Relaxed structures: I41/a SrMoO4(001) on P63mc ZnO(11-20)

1 cell of SrMoO4(001) on 1 of ZnO(11-20), with [010] along [0001]; the film is strained by +3.8% and −3.5% in the plane and −0.2% along its normal. The learned potential PET-MAD placed the film on the substrate, for up to three pairs of terminations. DFT then relaxed up to 6 Å on each side of the interface, with the rest of the substrate held and the rest of the film rigid, and the same atoms of each slab alone.

The interface (7 Mo, 56 O, 7 Sr and 28 Zn atoms), relaxed in r2SCAN+rVV10:
98
Lattice="5.2019 0 0 0 5.5981 0 0 0 56" pbc="T T F"
O 3.242 0.98 6.976
O 0.642 4.628 6.979
Zn 5.065 0.711 7.222
Zn 2.465 4.895 7.224
Zn 2.601 1.911 8.547
Zn 0 3.692 8.546
O 0.631 1.843 8.598
O 3.232 3.761 8.597
O 3.218 0.95 10.194
Zn 5.193 0.916 10.228
O 0.618 4.651 10.195
Zn 2.592 4.683 10.23
O 0.627 1.866 11.817
Zn 2.603 1.866 11.817
Zn 0.002 3.732 11.817
O 3.228 3.732 11.817
Zn 0.002 0.933 13.433
O 3.228 0.933 13.433
O 0.627 4.665 13.433
Zn 2.603 4.665 13.433
O 0.627 1.866 15.049
Zn 2.603 1.866 15.049
Zn 0.002 3.732 15.049
O 3.228 3.732 15.049
Zn 0.002 0.933 16.665
O 3.228 0.933 16.665
O 0.627 4.665 16.665
Zn 2.603 4.665 16.665
O 0.627 1.866 18.281
Zn 2.603 1.866 18.281
Zn 0.002 3.732 18.281
O 3.228 3.732 18.281
Zn 0.002 0.933 19.897
O 3.228 0.933 19.897
O 0.627 4.665 19.897
Zn 2.603 4.665 19.897
O 0.627 1.866 21.513
Zn 2.603 1.866 21.513
Zn 0.002 3.732 21.513
O 3.228 3.732 21.513
Zn 0.013 0.939 23.146
O 3.241 0.929 23.111
O 0.631 4.669 23.121
Zn 2.604 4.67 23.12
Zn 2.605 1.875 24.699
O 3.226 3.733 24.726
Zn 5.197 3.722 24.717
O 0.632 1.854 24.784
O 3.269 0.919 26.29
O 0.615 4.649 26.332
Zn 0.038 0.921 26.444
Zn 2.587 4.673 26.351
Zn 2.563 1.918 27.758
Zn 5.103 3.618 27.84
O 3.181 3.771 27.943
O 0.67 1.839 28.098
O 3.592 1.546 29.437
O 0.458 4.849 29.355
Mo 4.961 0.679 30.185
Sr 2.458 3.633 30.346
O 1.017 1.591 31.038
O 3.976 5.471 31.424
O 3.822 2.785 32.282
O 1.141 4.333 32.357
Sr 2.419 0.808 33.227
Mo 5.028 3.603 33.295
O 0.575 2.291 34.235
O 4.236 4.876 34.253
O 3.194 2.318 35.212
O 1.622 4.87 35.215
Sr 5.006 0.793 36.214
Mo 2.406 3.591 36.175
O 1.183 2.796 37.182
O 3.63 4.384 37.181
O 3.63 1.584 38.203
O 1.184 5.595 38.204
Mo 2.406 0.793 39.212
Sr 5.008 3.592 39.172
O 1.621 2.07 40.172
O 3.195 5.118 40.175
O 4.223 2.071 41.149
O 0.593 5.117 41.146
Mo 5.007 0.792 42.108
Sr 2.405 3.592 42.147
O 1.029 1.585 43.115
O 3.784 5.595 43.116
O 3.775 2.815 44.16
O 1.036 4.364 44.157
Sr 2.405 0.792 45.109
Mo 5.006 3.592 45.165
O 0.609 2.301 46.097
O 4.2 4.881 46.097
O 3.257 2.282 47.096
O 1.551 4.895 47.089
Sr 5.005 0.79 48.037
Mo 2.401 3.589 47.997
O 1.241 2.733 48.992
O 3.554 4.451 48.994

The strained slab of I41/a SrMoO4(001) alone (7 Mo, 28 O and 7 Sr atoms), relaxed in r2SCAN+rVV10:
42
Lattice="5.2019 0 0 0 5.5981 0 0 0 33.6" pbc="T T F"
O 4.195 1.971 6.975
O 0.625 5.17 6.975
Mo 5.011 0.772 7.959
Sr 2.41 3.57 7.957
O 1.082 1.625 8.894
O 3.738 5.515 8.894
O 3.773 2.779 9.926
O 1.048 4.361 9.926
Sr 2.41 0.771 10.878
Mo 5.012 3.57 10.92
O 0.582 2.287 11.876
O 4.241 4.856 11.874
O 3.198 2.295 12.857
O 1.626 4.848 12.86
Mo 2.41 3.569 13.819
Sr 5.011 0.77 13.858
O 1.187 2.774 14.827
O 3.635 4.361 14.826
O 3.634 1.562 15.848
O 1.188 5.572 15.849
Sr 5.012 3.569 16.817
Mo 2.41 0.77 16.856
O 1.625 2.048 17.817
O 3.199 5.096 17.819
O 4.227 2.049 18.794
O 0.597 5.094 18.791
Mo 5.011 0.77 19.753
Sr 2.41 3.569 19.792
O 1.034 1.562 20.76
O 3.788 5.573 20.761
O 3.779 2.793 21.804
O 1.04 4.342 21.802
Sr 2.409 0.77 22.754
Mo 5.011 3.569 22.809
O 0.613 2.279 23.742
O 4.204 4.858 23.742
O 3.262 2.26 24.741
O 1.555 4.873 24.733
Mo 2.405 3.567 25.642
Sr 5.009 0.767 25.681
O 1.245 2.711 26.637
O 3.558 4.428 26.639
